Relaxed surfaces of Eu2B2O5 (P-1)

Miller indices refer to the conventional cell with roughly a = 3.9 Å, b = 6.4 Å, c = 10.5 Å, alpha = 106.2°, beta = 90.5°, gamma = 91.7°. A slab's termination, or an adsorbate's site, needn't be the most stable one. Unless it was free, the lattice is the bulk crystal's, which may come from another functional.

A (10-2) slab (16 B, 16 Eu and 40 O atoms, net moment 112 μB), relaxed in r2SCAN:
72
Lattice="6.4656 0 0 -3.261 12.5341 0 0 0 26.3067" pbc="T T F"
O 1.02 6.77 7.893
O 2.783 3.09 8.159
O 3.049 12.514 8.209
O 4.44 1.372 8.311
B 4.979 0.052 8.426
O -1.014 8.987 8.396
Eu 1.393 9.06 8.432
B 0.034 6.063 8.481
B 3.164 1.89 8.642
Eu 0.341 2.428 8.59
O -1.289 6.571 8.611
Eu 2.888 5.411 8.654
B -1.761 7.922 8.731
O 0.94 11.525 8.792
Eu -1.484 11.326 8.891
O 0.272 4.837 9.048
O 3.432 7.979 9.237
O 2.309 1.16 9.435
O 0.947 9.057 10.834
O -0.206 2.28 10.979
O 2.789 5.342 11.082
O -1.113 11.24 11.304
B 4.979 2.342 11.448
O 4.409 3.646 11.37
Eu 1.4 11.416 11.386
Eu 0.273 4.798 11.549
B 0.056 8.376 11.607
B 3.129 4.16 11.676
Eu 2.922 7.735 11.677
Eu 1.803 1.144 11.837
B -1.792 10.2 11.853
O 4.298 1.299 11.977
O -1.201 8.908 11.979
O 0.372 7.158 12.124
O 3.388 10.257 12.292
O 2.249 3.505 12.478
O 0.871 11.307 13.829
O -0.268 4.555 14.015
O 2.749 7.654 14.183
O 2.084 0.979 14.33
O 4.321 5.904 14.328
Eu 4.579 1.134 14.469
B 4.912 4.612 14.454
Eu 0.198 7.077 14.63
B -0.009 10.652 14.63
B 3.064 6.436 14.699
Eu 2.848 10.014 14.758
Eu 1.72 3.396 14.92
O -1.288 11.166 14.937
B -1.858 12.47 14.859
O 4.233 3.572 15.003
O 0.331 9.469 15.225
O -3.139 12.532 15.328
O 2.174 5.755 15.473
O 4.072 1.118 16.872
O -0.312 6.833 17.069
O 2.849 9.974 17.258
Eu 4.604 3.486 17.416
O 2.18 3.287 17.515
B -1.585 6.89 17.576
B 3.217 0.388 17.665
O -2.056 8.24 17.696
Eu 0.232 9.401 17.653
Eu 2.779 12.384 17.716
B 3.087 8.749 17.826
B 1.403 2.226 17.881
Eu 1.727 5.752 17.875
O 4.134 5.825 17.911
O 1.942 0.906 17.996
O 0.072 2.298 18.098
O 0.337 11.722 18.148
O 2.1 8.042 18.414

A (01-1) slab (8 B, 8 Eu and 20 O atoms, net moment 56 μB), relaxed in r2SCAN:
36
Lattice="3.8189 0 0 0.2324 10.6081 0 0 0 25.998" pbc="T T F"
O 3.182 2.139 7.902
Eu 1.19 3.789 8.077
O 3.142 5.284 8.248
O 3.009 7.704 8.363
Eu 1.099 9.194 8.398
B 2.777 6.455 8.819
B 2.702 1.43 8.936
O 2.79 0.091 9.163
O 1.976 2.27 9.882
O 2.032 6.269 10.057
O 1.258 8.481 10.727
B 1.367 7.141 10.957
B 1.276 2.095 11.09
Eu 3.162 9.898 11.546
O 1.02 0.868 11.617
O 0.933 3.236 11.749
Eu 2.888 4.766 12.028
O 0.892 6.526 12.079
O 3.107 10.585 13.919
Eu 0.878 1.737 13.97
O 2.833 3.267 14.249
O 2.746 5.635 14.381
Eu 0.836 7.213 14.452
B 2.491 4.408 14.908
B 2.632 9.97 15.041
O 2.741 8.63 15.271
O 1.734 0.234 15.941
O 1.791 4.233 16.116
O 0.976 6.412 16.835
B 1.064 5.073 17.062
B 0.99 0.047 17.179
Eu 2.9 7.917 17.6
O 0.99 9.407 17.635
O 0.625 1.219 17.75
Eu 2.576 2.714 17.921
O 0.584 4.364 18.096

A (111) slab (16 B, 16 Eu and 40 O atoms, net moment 112 μB), relaxed in r2SCAN:
72
Lattice="7.5813 0 0 -0.5969 11.2111 0 0 0 26.6977" pbc="T T F"
O -0.051 4.38 8.084
O 3.031 10.141 8.218
B 7.025 5.506 8.64
Eu 1.841 8.257 8.645
O 5.626 5.658 8.744
B 3.882 0.067 8.845
Eu 6.624 2.328 8.776
O 0.601 0.423 8.883
O 5.158 0.489 9.146
O 3.483 6.602 9.144
O 0.325 6.41 9.195
Eu 2.09 4.596 9.349
Eu 6.081 9.81 9.273
O 2.92 0.95 9.449
B 4.831 6.641 9.365
B 1.537 1.193 9.47
O 1.165 2.367 10.113
O 5.391 7.576 10.202
O 0.651 9.082 10.639
O 5.631 3.005 10.856
O 3.772 4.341 11.449
B 5.172 4.133 11.468
Eu -0.185 6.91 11.521
Eu 4.417 0.955 11.551
B 1.124 9.943 11.573
O 5.56 10.288 11.633
O 1.614 5.176 11.751
O 2.427 10.061 11.955
O 6.029 4.949 12.135
B 2.92 5.238 12.157
Eu 4.136 8.322 12.209
Eu 0.22 3.098 12.274
O 0.255 10.794 12.324
B 6.449 11.067 12.306
O 6.646 0.979 12.965
O 3.392 6.077 13.111
O 6.185 7.719 13.587
O 3.528 1.606 13.732
B 3.128 2.729 14.392
O 1.742 3.002 14.374
Eu 1.777 10.698 14.424
Eu 5.442 5.474 14.489
B 6.657 8.558 14.541
O 3.548 8.847 14.562
O 7.151 3.735 14.743
O 0.383 8.62 14.946
Eu 5.757 1.629 15.147
O 4.018 3.508 15.065
B 0.872 3.853 15.125
Eu 2.182 6.886 15.176
O 5.805 9.456 15.249
B 4.405 9.663 15.229
O 3.946 10.791 15.842
O 1.346 4.714 16.059
O 4.187 6.22 16.496
O 1.428 0.218 16.585
B 1.056 1.392 17.227
O 7.255 1.635 17.249
B 4.747 7.155 17.333
Eu -0.094 9.2 17.348
Eu 3.497 3.986 17.424
O 1.671 7.386 17.502
O 5.017 2.095 17.552
O 6.095 7.194 17.554
O 1.992 2.162 17.815
Eu 3.55 0.257 17.922
B 6.293 2.518 17.853
O 3.951 8.138 17.953
Eu 0.155 5.539 18.053
B 2.552 8.29 18.058
O 6.547 3.655 18.479
O 2.047 9.416 18.614

A (1-14) slab (20 B, 20 Eu and 50 O atoms, net moment 136 μB), relaxed in r2SCAN:
90
Lattice="7.4364 0 0 -2.8507 15.5254 0 0 0 26.1218" pbc="T T F"
O -0.771 5.709 7.895
O -0.128 1.209 8.031
Eu 6.566 3.495 8.447
Eu 0.794 13.312 8.453
O 3.615 0.344 8.595
B 6.307 0.644 8.711
B 4.635 1.203 8.819
O 0.96 11.149 8.915
B -0.933 6.304 9.075
O 4.43 2.513 9.273
Eu -0.889 9.848 9.419
O -0.494 7.486 9.54
O 3.839 15.117 9.596
Eu 3.132 4.69 9.718
O 4.287 8.973 9.732
Eu 1.594 0.719 9.762
O 2.858 6.953 9.815
O 1.011 3.198 9.948
O 5.153 11.863 9.852
O 5.803 5.383 10.053
O -0.827 13.788 10.073
B 3.243 8.207 10.166
Eu 2.833 11.025 10.328
O 2.259 13.48 10.33
B -1.7 12.837 10.545
B 2.977 14.604 10.591
B 0.826 3.705 11.21
O 2.549 8.803 11.253
B 5.411 5.503 11.417
Eu 0.849 7.225 11.459
O 1.483 4.824 11.596
Eu 4.956 2.126 11.824
O 4.437 4.598 11.771
O -0.434 9.546 11.825
O 2.853 15.258 11.779
O 2.733 0.719 11.94
O -1.856 12.983 11.986
O -0.035 2.991 12.063
O 5.937 6.438 12.247
O 1.128 11.368 12.234
Eu 0.63 13.826 12.192
Eu 4.742 8.667 12.438
O 4.206 11.053 12.52
B 0.25 10.403 12.616
B 4.871 12.172 12.897
B 2.643 1.179 13.225
B -0.172 2.948 13.506
O 3.308 2.298 13.602
Eu 2.773 4.684 13.684
O 6.387 1.983 13.888
O 1.578 6.913 13.875
Eu 4.033 15.051 13.93
O 1.934 0.368 14.136
O 0.114 10.36 14.059
O 4.782 12.632 14.182
O 0.512 3.805 14.297
Eu 2.558 11.225 14.298
O 1.81 13.618 14.343
O 3.078 8.753 14.35
O -1.405 8.527 14.526
Eu -0.771 6.126 14.663
B 2.104 7.848 14.705
O 4.966 4.548 14.869
B -0.747 9.646 14.912
B 1.687 14.272 15.531
B 1.778 0.514 15.577
Eu 4.681 2.326 15.794
O 2.405 15.396 15.792
B 4.271 5.144 15.955
O -1.945 15.088 16.049
O 1.711 7.968 16.068
O -0.932 10.153 16.174
O 2.361 1.488 16.269
O 4.656 6.398 16.306
O 3.227 4.378 16.389
Eu 4.383 8.661 16.404
Eu -1.516 12.632 16.359
O 0.825 13.76 16.525
O 0.572 5.865 16.582
Eu 0.967 3.503 16.703
O 3.084 10.838 16.848
B 1.011 7.047 17.047
O 6.555 2.202 17.206
B 2.879 12.148 17.303
B 1.208 12.707 17.411
O 3.899 13.007 17.527
Eu 6.72 0.039 17.668
Eu 0.949 9.856 17.675
O 0.206 12.142 18.091
O 0.849 7.642 18.227

A (100) slab (12 B, 12 Eu and 30 O atoms, net moment 84 μB), relaxed in r2SCAN:
54
Lattice="6.4656 0 0 -3.0927 10.0603 0 0 0 25.2302" pbc="T T F"
Eu 1.719 0.562 7.845
Eu 2.905 6.208 7.944
O 4.008 0.847 7.965
O 0.523 5.356 7.98
O 1.021 7.655 8.142
B 0.156 6.623 8.274
B 4.862 1.767 8.424
O -0.281 1.551 8.622
O -1.151 6.836 8.822
O 4.399 3.052 8.879
B 3.14 3.286 9.458
B -1.706 7.956 9.488
O 2.25 2.279 9.683
Eu 0.251 3.764 9.725
O 2.82 4.58 9.748
O -1.035 9.124 9.703
Eu 1.526 9.267 9.742
O 3.46 7.752 9.869
Eu 1.767 0.754 11.571
O 0.381 5.354 11.642
O -0.238 2.133 11.715
Eu 2.887 6.079 11.661
O 0.943 7.663 11.705
O 4.254 0.751 11.804
B 0.057 6.653 11.912
B 4.931 1.903 12.049
O -1.214 6.873 12.496
O 4.334 3.007 12.735
B -1.81 7.978 13.181
B 3.063 3.227 13.318
O -1.133 9.129 13.426
O 2.177 2.217 13.525
O 3.358 7.747 13.515
Eu 0.234 3.801 13.57
O 2.74 4.526 13.588
Eu 1.353 9.126 13.659
O -0.34 2.129 15.361
Eu 1.595 0.613 15.488
O 4.156 0.756 15.527
O 0.3 5.3 15.482
Eu 2.869 6.116 15.505
O 0.871 7.602 15.547
B 4.827 1.924 15.742
B -0.02 6.595 15.772
O 4.271 3.045 16.408
O -1.278 6.828 16.351
O 3.402 8.329 16.608
B -1.742 8.114 16.806
B 2.965 3.257 16.957
O 2.099 2.226 17.088
O 2.597 4.525 17.25
Eu 0.215 3.673 17.287
O -0.887 9.033 17.265
Eu 1.402 9.318 17.385

A (10-1) slab (12 B, 12 Eu and 30 O atoms, net moment 84 μB), relaxed in r2SCAN:
54
Lattice="6.4656 0 0 -3.1769 10.7042 0 0 0 26.1936" pbc="T T F"
O -0.183 2.346 8.192
Eu 1.798 1.043 8.315
O 4.138 1.284 8.432
B 4.937 2.363 8.357
O 4.403 3.691 8.563
O 2.7 5.334 8.89
B 3.117 4.054 9.009
Eu 0.293 4.56 9.137
O 2.261 3.114 9.546
O 0.935 8.841 9.792
Eu 2.855 7.396 10
B -0.029 7.999 10.197
O 0.196 6.659 10.327
O 2.063 0.188 10.558
Eu 4.578 0.276 10.628
O -1.32 8.456 10.587
B -1.826 9.762 10.83
O -0.242 3.677 11.38
O 3.386 9.766 11.354
Eu 1.769 2.344 11.842
B 4.929 3.597 11.811
O 4.261 2.436 12.015
O 4.347 4.869 12.08
O 2.727 6.58 12.312
B 3.071 5.274 12.541
Eu 0.22 5.896 12.669
O 2.204 4.411 13.129
O 0.832 10.209 13.065
Eu 2.816 8.724 13.524
B -0.035 9.347 13.652
O 0.31 8.04 13.882
O -1.31 9.751 14.114
O 1.952 1.48 14.178
B 1.284 0.319 14.383
Eu 4.445 1.572 14.352
O -0.011 0.239 14.813
O -0.349 4.855 14.84
B 4.863 4.858 15.363
Eu 1.635 3.64 15.566
O 4.15 3.728 15.636
O 4.357 6.165 15.607
O 2.84 7.961 15.866
B 3.065 6.622 15.996
Eu 0.181 7.225 16.193
O 2.101 5.779 16.401
O 3.953 0.802 16.647
Eu 2.744 10.061 17.057
B -0.08 10.566 17.184
O 0.336 9.286 17.304
O 1.81 0.226 17.631
B 1.276 1.554 17.836
O 2.076 2.632 17.762
Eu 4.415 2.873 17.878
O -0.069 1.57 18.002

A (011) slab (12 B, 12 Eu and 30 O atoms, net moment 84 μB), relaxed in r2SCAN:
54
Lattice="3.8189 0 0 -0.0526 13.8769 0 0 0 28.5958" pbc="T T F"
Eu 2.993 2.355 8.237
Eu 2.944 8.596 8.321
O 1.079 7.094 8.449
O 1.094 3.83 8.616
O 1.036 10.101 8.927
O 1.317 12.495 9.031
O 1.023 0.99 9.16
B 1.562 11.216 9.528
B 0.709 6.697 9.678
B 0.953 13.626 9.744
B 1.606 4.298 9.768
O 1.212 5.542 10.326
O 2.468 3.542 10.546
O 3.661 7.45 10.451
O 2.293 11.027 10.685
O 0.591 13.537 11.076
Eu 0.577 2.127 11.473
Eu 0.369 9.587 11.501
Eu 2.612 6.136 12.375
Eu 2.526 12.718 12.401
O 2.22 8.602 12.826
O 2.548 1.253 12.903
O 0.593 11.294 13.31
O 1.491 3.154 13.707
O 0.619 5.334 13.66
B 2.19 1.951 14.017
B 2.071 8.586 14.178
B 0.945 4.255 14.418
B 0.827 10.889 14.579
O 2.397 7.507 14.936
O 1.526 9.687 14.888
O 2.424 1.546 15.286
O 0.469 11.588 15.693
O 0.796 4.238 15.77
Eu 0.49 0.122 16.195
Eu 0.405 6.705 16.221
Eu 2.648 3.254 17.095
Eu 2.439 10.713 17.123
O 2.373 13.18 17.52
O 0.723 1.814 17.911
O 0.549 9.299 18.05
O 3.175 5.39 18.145
O 1.805 7.299 18.269
B 1.411 8.542 18.828
B 2.308 6.144 18.918
B 2.011 13.091 18.852
B 1.455 1.624 19.068
O 1.993 11.85 19.435
O 1.699 0.346 19.565
O 1.981 2.74 19.668
O 1.922 9.011 19.98
O 1.938 5.747 20.147
Eu 0.073 4.245 20.274
Eu 0.023 10.485 20.359

A (10-3) slab (20 B, 20 Eu and 50 O atoms, net moment 140 μB), relaxed in r2SCAN:
90
Lattice="6.4656 0 0 3.1205 15.1255 0 0 0 28.3628" pbc="T T F"
O 7.371 5.856 7.904
Eu 7.662 8.193 7.974
O 5.392 8.045 8.075
B 4.6 7.098 8.526
B 6.406 5.259 8.639
O 5.073 5.717 8.687
O 2.759 2.315 8.856
Eu 2.79 4.701 8.897
O 3.288 7.201 8.944
O 4.437 0.688 9.38
O 6.721 4.188 9.447
Eu 6.805 1.769 9.456
B 3.159 1.26 9.594
O 9.44 14.47 9.685
B 8.104 14.571 9.824
O 7.409 8.748 10.334
Eu 4.935 13.398 10.441
O 7.337 13.611 10.414
O 2.318 0.72 10.538
Eu 7.839 11.155 10.471
O 5.445 11.057 10.616
B 4.691 10.079 11.127
B 6.487 8.204 11.179
O 2.762 5.119 11.3
Eu 2.912 7.615 11.347
O 5.22 8.77 11.403
O 3.379 10.189 11.516
O 6.254 2.106 11.837
O 4.395 3.519 11.923
Eu 6.72 4.689 11.876
O 6.804 7.103 11.922
B 3.112 4.084 12.116
B 4.97 2.264 12.273
O 5.287 13.792 12.838
Eu 1.807 1.155 12.882
O 7.388 11.581 12.902
Eu 7.796 13.99 12.931
O 4.295 1.351 13.011
O 2.237 3.595 13.035
B 4.618 12.889 13.601
O 2.728 8.006 13.839
B 6.475 11.062 13.768
Eu 2.865 10.434 13.974
O 5.206 11.653 13.993
O 3.335 13.046 14.027
O 6.167 4.931 14.336
O 4.296 6.324 14.37
Eu 6.637 7.543 14.389
O 6.774 9.971 14.524
B 3.027 6.914 14.594
B 4.884 5.088 14.762
O 7.265 14.382 15.328
O 2.086 1.5 15.352
Eu 1.706 3.986 15.432
Eu 4.574 1.697 15.48
O 4.215 4.185 15.525
O 2.114 6.395 15.461
B 1.412 0.587 16.089
B 6.39 13.893 16.246
O 2.698 10.874 16.441
O 5.107 14.457 16.44
O 6.593 0.745 16.526
Eu 2.782 13.288 16.487
O 6.123 7.788 16.846
O 4.282 9.207 16.959
Eu 6.59 10.362 17.016
O 6.74 12.858 17.062
B 4.811 7.897 17.236
B 3.015 9.773 17.183
O 4.057 6.92 17.746
O 4.063 2.132 17.825
O 2.165 4.366 17.949
Eu 4.567 4.579 17.922
Eu 1.663 6.822 17.891
O 2.093 9.229 18.029
B 1.398 3.405 18.539
O 6.527 3.507 18.678
B 3.223 1.591 18.769
Eu 6.042 1.082 18.906
O 9.247 13.789 18.915
O 1.945 2.163 18.982
O 6.214 10.776 19.418
O 3.622 0.536 19.506
Eu 6.712 13.276 19.466
O 4.429 12.26 19.676
B 3.096 12.717 19.724
B 4.902 10.879 19.836
O 4.11 9.932 20.288
Eu 8.306 9.784 20.388
O 8.597 12.121 20.459

A (11-1) slab (16 B, 16 Eu and 40 O atoms, net moment 112 μB), relaxed in r2SCAN:
72
Lattice="7.5813 0 0 2.9936 10.1796 0 0 0 28.0923" pbc="T T F"
Eu 7.632 9.322 7.919
Eu 6.898 4.277 8.16
O 0.747 2.518 9.091
O 9.244 8.198 9.126
O 5.311 2.992 9.29
O 6.087 8.312 9.345
O 4.058 0.981 9.372
B 4.115 2.338 9.359
O 5.804 5.977 9.425
B 5.25 7.233 9.355
O 3.859 7.321 9.432
B 2.975 8.448 9.435
B 1.639 3.464 9.457
O 3.022 3.191 9.612
O 8.821 4.755 9.662
O 3.402 9.67 9.801
Eu 6.77 1.436 10.591
Eu 7.942 6.777 10.593
Eu 5.429 10.129 10.896
Eu 4.34 4.801 11.04
O 1.189 1.739 12.189
O 6.107 3.282 12.214
O 7.169 8.854 12.162
B 6.982 4.299 12.443
O 6.594 5.602 12.365
O 9.327 8.006 12.396
B 8.465 9.15 12.448
B 1.657 2.973 12.515
B 3.142 7.802 12.518
O 3.542 6.501 12.587
O 4.033 8.819 12.647
O 5.961 0.203 12.731
O 2.967 3.284 12.73
O 8.352 4.074 12.734
Eu 5.783 7.441 13.714
Eu 4.766 2.075 13.896
Eu 0.419 0.423 14.196
Eu 2.396 5.237 14.378
O 6.806 2.295 15.362
O 4.146 3.859 15.445
O 7.408 8.604 15.358
O 5.212 9.394 15.362
O 4.637 6.177 15.506
B 7.295 3.528 15.644
B 5.037 4.875 15.575
B 8.779 8.379 15.65
B 6.522 9.704 15.577
O 6.433 4.672 15.696
O 9.167 7.076 15.728
O 3.996 0.759 15.904
O 8.592 3.824 15.93
O 9.653 9.396 15.879
Eu 3.839 7.877 17.053
Eu 2.751 2.549 17.196
Eu 5.997 1.062 17.501
Eu 7.819 5.901 17.5
O 4.777 3.008 18.292
O 6.94 7.922 18.43
O 5.157 9.487 18.48
B 6.541 9.214 18.635
B 1.07 0.16 18.733
O 1.128 1.517 18.72
B 5.204 4.23 18.658
O 2.092 4.366 18.747
B 2.929 5.445 18.737
O 4.32 5.357 18.66
O 2.375 6.701 18.667
O 2.868 9.686 18.802
O 6.516 4.48 18.966
O 7.432 10.159 19.002
Eu 8.862 8.4 19.933
Eu 8.129 3.356 20.173

A (1-12) slab (16 B, 16 Eu and 40 O atoms, net moment 112 μB), relaxed in r2SCAN:
72
Lattice="7.4364 0 0 0.9253 11.3176 0 0 0 26.7719" pbc="T T F"
Eu 2.989 5.965 7.975
O 4.589 3.976 8.327
B 4.08 2.826 8.357
O 0.761 0.181 8.499
O 3.474 1.731 8.486
O 3.745 8.36 8.552
Eu 1.318 9.005 8.613
O 6.916 10.577 8.555
B 6.897 0.216 8.854
O 1.418 4.561 9.151
Eu 4.62 10.631 9.18
O 6.526 1.319 9.735
B 4.384 7.817 9.656
O 1.314 6.854 9.761
Eu 1.388 2.238 9.854
B 0.944 5.554 9.943
O 4.307 6.467 9.903
O 4.87 8.641 10.637
B 5.804 1.166 10.936
O 2.199 0.128 10.958
Eu 4.976 4.416 10.964
O 7.522 5.183 11.021
O 5.119 0.026 11.203
O 1.542 9.637 11.213
B 2.197 10.741 11.649
O 2.818 3.09 11.743
O 5.796 2.218 11.801
Eu 2.73 7.479 11.769
Eu 6.68 9.155 12.087
B 7.243 5.806 12.276
O 3.3 5.25 12.621
B 2.656 4.054 12.694
O 7.865 6.95 12.672
Eu 3.548 0.947 12.832
O 6.281 5.15 12.988
O 1.997 11.31 12.961
O 1.857 3.719 13.811
O 5.009 9.878 13.784
Eu 6.817 2.764 13.94
O 3.426 8.079 14.1
B 1.198 10.975 14.078
O 7.99 9.779 14.151
B 4.048 9.222 14.496
Eu 4.61 5.873 14.685
O 0.111 0.621 15.029
O 4.569 1.493 14.971
Eu 1.124 7.55 15.003
B 1.657 4.288 15.123
O 5.246 3.685 15.569
O 2.312 5.391 15.559
B 4.561 2.545 15.836
O 0.73 3.583 15.814
O 3.769 9.845 15.751
Eu 6.314 10.612 15.808
O 6.42 6.387 16.135
B 2.91 9.475 16.829
Eu 1.541 1.473 16.917
O 6.984 8.562 16.869
O 3.839 2.392 17.037
O 2.54 8.174 17.011
B 6.907 7.212 17.116
Eu 6.671 4.398 17.592
O 2.436 10.468 17.621
B 3.468 3.495 17.918
O 4.375 4.451 18.217
Eu 2.536 6.023 18.159
O 7.545 6.668 18.22
O 6.891 1.98 18.286
O 2.168 3.529 18.273
B 6.285 0.885 18.415
O 6.702 11.052 18.445
Eu 0.865 9.063 18.797
